Relaxed structures from a DFT study of SiOC(CH3)(CHC(CH3)(O)) adsorbed on Ni/Si-terminated NiSi(111)

They can include metastable forms and reference structures, such as a clean host or a free molecule. Learned potentials proposed many of the starting structures, and made any amorphous part.

A slab (C5H7Ni42O2Si49), relaxed in rev-vdW-DF2 with the first 51 atoms held:
105
Lattice="12.2077 0 0 -3.6401 9.4845 0 0 0 27.5" pbc="T T F"
Si 10.925 0.632 6
Si 5.643 3.794 6
Si 0.36 6.955 6
Ni 10.224 2.833 6.214
Ni 4.942 5.995 6.214
Ni -0.341 9.156 6.214
Si 5.426 0.475 6.349
Si 0.144 3.637 6.349
Si 7.069 6.798 6.349
Si 1.746 1.488 6.425
Si 8.671 4.65 6.425
Si 3.389 7.811 6.425
Ni 3.874 2.291 6.56
Ni -1.409 5.453 6.56
Ni 5.516 8.614 6.56
Si 8.455 1.331 6.774
Si 3.172 4.492 6.774
Si -2.11 7.654 6.774
Ni 6.365 2.25 7.511
Ni 1.083 5.412 7.511
Ni 8.008 8.573 7.511
Ni -0.119 1.743 7.78
Ni 6.806 4.905 7.78
Ni 1.523 8.066 7.78
Si 9.998 2.662 8.517
Si 4.716 5.824 8.517
Si -0.567 8.985 8.517
Ni 2.372 1.702 8.731
Ni 9.297 4.863 8.731
Ni 4.015 8.025 8.731
Si 6.102 0.357 8.942
Si 4.499 2.505 8.866
Si 0.82 3.518 8.942
Si -0.783 5.667 8.866
Si 7.745 6.68 8.942
Si 6.142 8.828 8.866
Ni 8.229 1.16 9.077
Ni 2.947 4.321 9.077
Ni -2.336 7.483 9.077
Si 0.603 0.2 9.291
Si 7.528 3.361 9.291
Si 2.246 6.522 9.291
Ni 10.721 1.119 10.028
Ni 5.438 4.28 10.028
Ni 0.156 7.441 10.028
Ni 4.236 0.612 10.296
Ni -1.046 3.773 10.296
Ni 5.879 6.934 10.296
Si 2.147 1.531 11.033
Si 9.072 4.692 11.033
Si 3.789 7.854 11.033
Ni 1.467 3.724 11.169
Ni 8.379 6.899 11.206
Ni 6.717 0.569 11.274
Si 8.86 1.334 11.418
Si 3.576 4.532 11.42
Si -1.707 7.677 11.398
Si 5.159 2.376 11.457
Si -0.1 5.538 11.451
Si 6.834 8.699 11.474
Ni 0.394 0.044 11.621
Ni 7.313 3.175 11.583
Ni 2.034 6.341 11.588
Si -0.304 2.248 11.795
Si 6.623 5.4 11.754
Si 1.325 8.553 11.788
Ni 9.789 3.125 12.511
Ni -0.782 9.445 12.499
Ni 4.414 6.262 12.699
Ni -1.985 5.776 12.809
Ni 3.307 2.625 12.878
Ni 4.957 8.916 12.851
Si 1.231 3.647 13.444
Si 8.243 6.618 13.596
Si 6.545 0.185 13.67
Ni 5.782 2.422 13.658
Ni 0.401 5.758 13.694
Ni 7.38 8.846 13.726
Ni 6.594 4.965 13.912
Si 9.571 1.228 14.036
Ni -0.414 1.868 14.001
Si 7.911 3.08 13.957
Si -1.082 7.567 14.026
Ni 1.07 8.242 13.973
Si -2.686 9.384 14.049
Si 4.455 4.278 14.05
Si 2.524 6.514 14.127
Si -1.127 4.084 14.223
Si 5.916 7.187 14.188
Si 4.126 0.936 14.329
Si 2.011 1.898 14.933
O 3.874 4.542 15.588
C 2.978 5.612 15.9
O 1.985 2.686 16.416
H 4.56 7.043 16.373
C 1.732 5.094 16.535
C 1.322 3.829 16.803
C 3.666 6.6 16.843
H 1.086 5.879 16.936
H -0.577 2.872 17.076
H 2.98 7.414 17.12
C 0.116 3.524 17.634
H 3.988 6.073 17.756
H -0.415 4.437 17.933
H 0.421 2.973 18.539

A slab (C5H7Ni42O2Si49), relaxed in rev-vdW-DF2 with the first 51 atoms held:
105
Lattice="12.2077 0 0 -3.6401 9.4845 0 0 0 27.5" pbc="T T F"
Si 10.925 0.632 6
Si 5.643 3.794 6
Si 0.36 6.955 6
Ni 10.224 2.833 6.214
Ni 4.942 5.995 6.214
Ni -0.341 9.156 6.214
Si 5.426 0.475 6.349
Si 0.144 3.637 6.349
Si 7.069 6.798 6.349
Si 1.746 1.488 6.425
Si 8.671 4.65 6.425
Si 3.389 7.811 6.425
Ni 3.874 2.291 6.56
Ni -1.409 5.453 6.56
Ni 5.516 8.614 6.56
Si 8.455 1.331 6.774
Si 3.172 4.492 6.774
Si -2.11 7.654 6.774
Ni 6.365 2.25 7.511
Ni 1.083 5.412 7.511
Ni 8.008 8.573 7.511
Ni -0.119 1.743 7.78
Ni 6.806 4.905 7.78
Ni 1.523 8.066 7.78
Si 9.998 2.662 8.517
Si 4.716 5.824 8.517
Si -0.567 8.985 8.517
Ni 2.372 1.702 8.731
Ni 9.297 4.863 8.731
Ni 4.015 8.025 8.731
Si 6.102 0.357 8.942
Si 4.499 2.505 8.866
Si 0.82 3.518 8.942
Si -0.783 5.667 8.866
Si 7.745 6.68 8.942
Si 6.142 8.828 8.866
Ni 8.229 1.16 9.077
Ni 2.947 4.321 9.077
Ni -2.336 7.483 9.077
Si 0.603 0.2 9.291
Si 7.528 3.361 9.291
Si 2.246 6.522 9.291
Ni 10.721 1.119 10.028
Ni 5.438 4.28 10.028
Ni 0.156 7.441 10.028
Ni 4.236 0.612 10.296
Ni -1.046 3.773 10.296
Ni 5.879 6.934 10.296
Si 2.147 1.531 11.033
Si 9.072 4.692 11.033
Si 3.789 7.854 11.033
Ni 1.448 3.716 11.22
Ni 6.694 0.581 11.33
Ni 8.352 6.873 11.279
Si 8.867 1.35 11.421
Si 5.167 2.401 11.364
Si -1.701 7.655 11.448
Si 3.577 4.486 11.455
Si -0.102 5.522 11.501
Si 6.826 8.701 11.464
Ni 7.329 3.173 11.557
Ni 2.04 6.312 11.586
Ni -3.25 9.48 11.595
Si -0.303 2.224 11.787
Si 6.588 5.381 11.818
Si 1.306 8.524 11.771
Ni 9.799 3.145 12.543
Ni 4.485 6.299 12.459
Ni -0.791 9.445 12.616
Ni 3.336 2.565 12.789
Ni 4.954 8.934 12.819
Ni -1.979 5.74 12.883
Ni 5.863 2.302 13.489
Si 1.356 3.43 13.613
Si 6.564 0.079 13.692
Ni 0.531 5.649 13.73
Si 8.165 6.512 13.671
Ni 7.374 8.788 13.714
Si 7.887 3.184 13.921
Si 0.931 0.028 13.957
Si 9.526 1.223 14.007
Ni -0.48 1.839 13.969
Ni 6.315 4.898 13.999
Si 2.664 6.477 13.999
Si -1.066 7.515 14.049
Ni 1.109 8.142 13.957
Si -1.008 4.043 14.228
Si 5.797 7.224 14.17
Si 4.225 0.894 14.293
Si 4.3 3.634 14.534
Si 4.475 5.823 15.444
O 3.902 1.275 15.893
H 1.706 2.727 16.159
C 3.879 2.696 16.223
C 2.524 3 16.845
C 5.034 3.062 17.104
H 2.432 4.062 17.108
O 4.584 5.421 17.085
H 5.685 2.247 17.431
C 5.342 4.322 17.485
H 2.408 2.399 17.762
H 7.172 5.378 17.809
C 6.492 4.701 18.354
H 7.054 3.816 18.677
H 6.138 5.246 19.243

A slab (C5H7Ni42O2Si49), relaxed in rev-vdW-DF2 with the first 51 atoms held:
105
Lattice="12.2077 0 0 -3.6401 9.4845 0 0 0 27.5" pbc="T T F"
Si 10.925 0.632 6
Si 5.643 3.794 6
Si 0.36 6.955 6
Ni 10.224 2.833 6.214
Ni 4.942 5.995 6.214
Ni -0.341 9.156 6.214
Si 5.426 0.475 6.349
Si 0.144 3.637 6.349
Si 7.069 6.798 6.349
Si 1.746 1.488 6.425
Si 8.671 4.65 6.425
Si 3.389 7.811 6.425
Ni 3.874 2.291 6.56
Ni -1.409 5.453 6.56
Ni 5.516 8.614 6.56
Si 8.455 1.331 6.774
Si 3.172 4.492 6.774
Si -2.11 7.654 6.774
Ni 6.365 2.25 7.511
Ni 1.083 5.412 7.511
Ni 8.008 8.573 7.511
Ni -0.119 1.743 7.78
Ni 6.806 4.905 7.78
Ni 1.523 8.066 7.78
Si 9.998 2.662 8.517
Si 4.716 5.824 8.517
Si -0.567 8.985 8.517
Ni 2.372 1.702 8.731
Ni 9.297 4.863 8.731
Ni 4.015 8.025 8.731
Si 6.102 0.357 8.942
Si 4.499 2.505 8.866
Si 0.82 3.518 8.942
Si -0.783 5.667 8.866
Si 7.745 6.68 8.942
Si 6.142 8.828 8.866
Ni 8.229 1.16 9.077
Ni 2.947 4.321 9.077
Ni -2.336 7.483 9.077
Si 0.603 0.2 9.291
Si 7.528 3.361 9.291
Si 2.246 6.522 9.291
Ni 10.721 1.119 10.028
Ni 5.438 4.28 10.028
Ni 0.156 7.441 10.028
Ni 4.236 0.612 10.296
Ni -1.046 3.773 10.296
Ni 5.879 6.934 10.296
Si 2.147 1.531 11.033
Si 9.072 4.692 11.033
Si 3.789 7.854 11.033
Ni 1.444 3.731 11.203
Ni 8.377 6.885 11.23
Ni 6.716 0.564 11.259
Si 8.861 1.349 11.431
Si 3.582 4.516 11.417
Si -0.118 5.556 11.441
Si -1.708 7.681 11.414
Si 5.161 2.373 11.493
Si 6.821 8.689 11.479
Ni 0.389 0.029 11.623
Ni 7.304 3.172 11.596
Ni 2.019 6.333 11.573
Si -0.312 2.224 11.73
Si 6.613 5.39 11.79
Si 1.33 8.551 11.801
Ni 4.501 6.311 12.524
Ni -0.769 9.456 12.534
Ni 9.766 3.133 12.608
Ni -1.98 5.771 12.837
Ni 3.277 2.612 12.881
Ni 4.942 8.919 12.853
Si 1.225 3.577 13.476
Si 8.19 6.557 13.615
Si 6.547 0.268 13.651
Ni 5.712 2.483 13.721
Ni 0.457 5.71 13.695
Ni 7.341 8.794 13.73
Ni -0.461 1.786 13.874
Si 2.609 6.399 13.931
Si 9.521 1.2 14.026
Si 7.851 3.155 13.965
Si 4.267 4.44 14.004
Ni 6.461 4.996 13.983
Si -1.033 7.54 14.013
Ni 1.142 8.211 14.007
Si -2.725 9.267 14.042
Si -1.095 4.089 14.209
Si 5.817 7.19 14.27
Si 4.129 0.927 14.374
Si 1.916 1.744 14.874
O -1.348 4.008 15.911
O 1.193 2.545 16.305
H 3.513 3.968 16.582
H -1.978 6.443 16.845
C 1.468 3.597 17.036
C -0.843 4.651 16.953
C 0.46 4.499 17.423
C 2.88 3.782 17.474
C -1.785 5.628 17.569
H 9.452 5.142 17.753
H 3.263 2.862 17.942
H 2.998 4.631 18.156
H 0.751 5.208 18.199
H -1.398 6.058 18.5

A slab (C5H7Ni42O2Si49), relaxed in rev-vdW-DF2 with the first 51 atoms held:
105
Lattice="12.2077 0 0 -3.6401 9.4845 0 0 0 27.5" pbc="T T F"
Si 10.925 0.632 6
Si 5.643 3.794 6
Si 0.36 6.955 6
Ni 10.224 2.833 6.214
Ni 4.942 5.995 6.214
Ni -0.341 9.156 6.214
Si 5.426 0.475 6.349
Si 0.144 3.637 6.349
Si 7.069 6.798 6.349
Si 1.746 1.488 6.425
Si 8.671 4.65 6.425
Si 3.389 7.811 6.425
Ni 3.874 2.291 6.56
Ni -1.409 5.453 6.56
Ni 5.516 8.614 6.56
Si 8.455 1.331 6.774
Si 3.172 4.492 6.774
Si -2.11 7.654 6.774
Ni 6.365 2.25 7.511
Ni 1.083 5.412 7.511
Ni 8.008 8.573 7.511
Ni -0.119 1.743 7.78
Ni 6.806 4.905 7.78
Ni 1.523 8.066 7.78
Si 9.998 2.662 8.517
Si 4.716 5.824 8.517
Si -0.567 8.985 8.517
Ni 2.372 1.702 8.731
Ni 9.297 4.863 8.731
Ni 4.015 8.025 8.731
Si 6.102 0.357 8.942
Si 4.499 2.505 8.866
Si 0.82 3.518 8.942
Si -0.783 5.667 8.866
Si 7.745 6.68 8.942
Si 6.142 8.828 8.866
Ni 8.229 1.16 9.077
Ni 2.947 4.321 9.077
Ni -2.336 7.483 9.077
Si 0.603 0.2 9.291
Si 7.528 3.361 9.291
Si 2.246 6.522 9.291
Ni 10.721 1.119 10.028
Ni 5.438 4.28 10.028
Ni 0.156 7.441 10.028
Ni 4.236 0.612 10.296
Ni -1.046 3.773 10.296
Ni 5.879 6.934 10.296
Si 2.147 1.531 11.033
Si 9.072 4.692 11.033
Si 3.789 7.854 11.033
Ni 6.737 0.557 11.232
Ni 1.46 3.743 11.212
Ni 8.333 6.883 11.301
Si 8.874 1.384 11.43
Si 3.59 4.532 11.402
Si -1.715 7.628 11.417
Si 6.829 8.716 11.422
Si 5.214 2.361 11.496
Si -0.082 5.523 11.546
Ni 0.399 0.01 11.592
Ni 7.331 3.17 11.592
Ni 2.051 6.339 11.585
Si 1.273 8.518 11.731
Si -0.265 2.25 11.78
Si 6.577 5.379 11.787
Ni -0.811 9.439 12.501
Ni 9.822 3.163 12.596
Ni 4.413 6.314 12.678
Ni 3.333 2.543 12.813
Ni 4.954 8.931 12.772
Ni -1.978 5.752 12.888
Si 6.431 0.084 13.491
Si 1.38 3.543 13.62
Ni 7.413 8.785 13.646
Si 8.158 6.566 13.694
Ni 5.878 2.462 13.784
Ni 0.552 5.745 13.802
Si 9.754 1.175 13.947
Si 7.955 3.649 13.863
Si 4.219 4.285 13.895
Ni 1.016 8.223 13.907
Si 0.982 0.018 13.962
Ni -0.342 1.897 13.983
Ni 6.309 5.116 13.981
Si -1.117 7.551 14.056
Si 2.677 6.7 14.219
Si 4.111 0.918 14.254
Si -0.983 4.093 14.299
Si 5.734 7.37 14.301
Si 7.686 1.388 14.977
O 4.967 7.579 15.776
C 3.627 7.123 16.019
H 4.319 5.091 16.418
O 7.586 0.768 16.517
C 2.781 8.139 16.713
C 3.692 5.862 16.89
C 2.897 9.461 16.962
H 2.689 5.444 17.058
H 1.878 7.691 17.141
H 5.117 1.566 17.171
C 5.554 0.753 17.778
H 4.141 6.119 17.864
H 4.742 0.117 18.149
H 6.064 1.225 18.632

A slab (C5H7Ni42O2Si49), relaxed in rev-vdW-DF2 with the first 51 atoms held:
105
Lattice="12.2077 0 0 -3.6401 9.4845 0 0 0 27.5" pbc="T T F"
Si 10.925 0.632 6
Si 5.643 3.794 6
Si 0.36 6.955 6
Ni 10.224 2.833 6.214
Ni 4.942 5.995 6.214
Ni -0.341 9.156 6.214
Si 5.426 0.475 6.349
Si 0.144 3.637 6.349
Si 7.069 6.798 6.349
Si 1.746 1.488 6.425
Si 8.671 4.65 6.425
Si 3.389 7.811 6.425
Ni 3.874 2.291 6.56
Ni -1.409 5.453 6.56
Ni 5.516 8.614 6.56
Si 8.455 1.331 6.774
Si 3.172 4.492 6.774
Si -2.11 7.654 6.774
Ni 6.365 2.25 7.511
Ni 1.083 5.412 7.511
Ni 8.008 8.573 7.511
Ni -0.119 1.743 7.78
Ni 6.806 4.905 7.78
Ni 1.523 8.066 7.78
Si 9.998 2.662 8.517
Si 4.716 5.824 8.517
Si -0.567 8.985 8.517
Ni 2.372 1.702 8.731
Ni 9.297 4.863 8.731
Ni 4.015 8.025 8.731
Si 6.102 0.357 8.942
Si 4.499 2.505 8.866
Si 0.82 3.518 8.942
Si -0.783 5.667 8.866
Si 7.745 6.68 8.942
Si 6.142 8.828 8.866
Ni 8.229 1.16 9.077
Ni 2.947 4.321 9.077
Ni -2.336 7.483 9.077
Si 0.603 0.2 9.291
Si 7.528 3.361 9.291
Si 2.246 6.522 9.291
Ni 10.721 1.119 10.028
Ni 5.438 4.28 10.028
Ni 0.156 7.441 10.028
Ni 4.236 0.612 10.296
Ni -1.046 3.773 10.296
Ni 5.879 6.934 10.296
Si 2.147 1.531 11.033
Si 9.072 4.692 11.033
Si 3.789 7.854 11.033
Ni 1.456 3.721 11.187
Ni 8.371 6.897 11.213
Ni 6.728 0.561 11.251
Si 8.864 1.345 11.426
Si 3.574 4.496 11.426
Si -1.713 7.658 11.397
Si 5.16 2.363 11.492
Si -0.091 5.535 11.477
Si 6.824 8.699 11.484
Ni 0.39 0.036 11.628
Ni 7.303 3.169 11.582
Ni 2.041 6.33 11.569
Si -0.311 2.244 11.804
Si 6.632 5.393 11.76
Si 1.331 8.551 11.753
Ni 9.784 3.142 12.54
Ni -0.782 9.432 12.47
Ni 4.449 6.257 12.589
Ni -1.968 5.763 12.829
Ni 3.286 2.618 12.908
Ni 4.943 8.913 12.871
Si 1.261 3.637 13.499
Si 6.543 0.235 13.64
Si 8.207 6.55 13.594
Ni 5.741 2.476 13.716
Ni 0.519 5.78 13.724
Ni 7.345 8.812 13.742
Si 7.878 3.152 13.941
Ni 6.461 4.979 13.928
Ni 1.062 8.271 13.925
Si 9.562 1.241 14.03
Ni -0.411 1.86 14.01
Si 2.691 6.783 14.022
Si -1.056 7.54 14.03
Si -2.719 9.283 14.047
Si 4.279 4.323 14.135
Si -1.078 4.107 14.231
Si 5.852 7.171 14.213
Si 4.163 0.917 14.296
Si 2.009 1.743 14.859
O 3.405 6.5 15.544
C 3.49 5.078 15.861
O 2.171 2.35 16.42
C 2.137 4.73 16.432
H 5.54 5.227 16.614
C 1.596 3.55 16.785
H 1.592 5.619 16.761
H -0.389 2.792 17.048
C 4.549 4.89 16.951
H 4.612 3.826 17.224
C 0.355 3.394 17.598
H 4.258 5.47 17.842
H -0.088 4.365 17.851
H 0.588 2.85 18.528
